Relaxed point defects in Sc5SbTe5 (C2/m)

Each is one defect in a periodic cell, named by the atoms that it adds and removes. Nearby atoms may have rearranged, and its site needn't be the most stable one. Unless it was free, the lattice is the bulk crystal's, which may come from another functional.

One interstitial He atom (HeSb6Sc30Te30), relaxed in r2SCAN with the lattice free:
67
Lattice="-13.0947 0 0.0062 9.1538 -8.8227 -7.8624 -9.1538 -8.8227 7.8624" pbc="T T T"
Sc -3.953 -8.821 -7.845
Sb 2.587 -8.821 -7.844
Sc 0.028 -8.821 -6.501
Te 6.509 -8.821 -6.536
Te 3.913 -11.759 -5.219
Te -2.645 -8.821 -5.21
Sc 3.854 -8.821 -5.246
Te 3.913 -5.882 -5.219
Te -5.256 -11.764 -3.917
Te 1.291 -8.821 -3.92
Te -5.256 -5.877 -3.917
Sc -1.27 -14.699 -2.595
Sc -7.817 -11.761 -2.589
Te -1.331 -11.759 -2.62
Te -7.867 -8.821 -2.623
Sc -1.272 -8.821 -2.593
Sc -7.817 -5.88 -2.589
Te -1.331 -5.882 -2.62
Sc -1.27 -2.942 -2.595
Sc -10.541 -14.7 -1.319
Te -3.928 -14.702 -1.301
Te -10.472 -11.76 -1.294
Sc -3.996 -11.761 -1.318
Sc -10.541 -8.821 -1.332
Te -3.927 -8.821 -1.303
Te -10.472 -5.881 -1.294
Sc -3.996 -5.88 -1.318
Sc -10.541 -2.941 -1.319
Te -3.928 -2.939 -1.301
Sc -6.56 -14.703 0.013
Sb -0.012 -14.703 0.008
Sb -6.56 -11.761 0.015
Sc -0.012 -11.761 0.01
Sb -13.099 -8.821 0.011
Sc -6.56 -8.821 0.012
Sb -6.56 -5.88 0.015
Sc -0.012 -5.88 0.01
Sc -6.56 -2.939 0.013
Sb -0.012 -2.938 0.008
Te -9.195 -14.703 1.323
Sc -2.576 -14.703 1.341
Sc -9.125 -11.764 1.348
Te -2.644 -11.762 1.324
Te -9.205 -8.821 1.3
Sc -2.562 -8.821 1.333
Sc -9.125 -5.878 1.348
Te -2.644 -5.879 1.324
Te -9.195 -2.938 1.323
Sc -2.576 -2.938 1.341
Sc -11.85 -14.703 2.619
Te -11.794 -11.761 2.648
Sc -5.302 -11.764 2.618
Sc -11.85 -8.821 2.619
Te -5.212 -8.821 2.628
Te -11.794 -5.88 2.648
Sc -5.302 -5.877 2.618
Sc -11.85 -2.938 2.619
Te -7.863 -11.858 3.943
Te -14.41 -8.821 3.946
He -7.863 -8.821 3.943
Te -7.863 -5.783 3.943
Te -17.026 -11.761 5.243
Te -17.026 -5.88 5.243
Sc -16.97 -8.821 5.273
Te -10.514 -8.821 5.257
Te -19.615 -8.821 6.592
Sc -13.164 -8.821 6.553
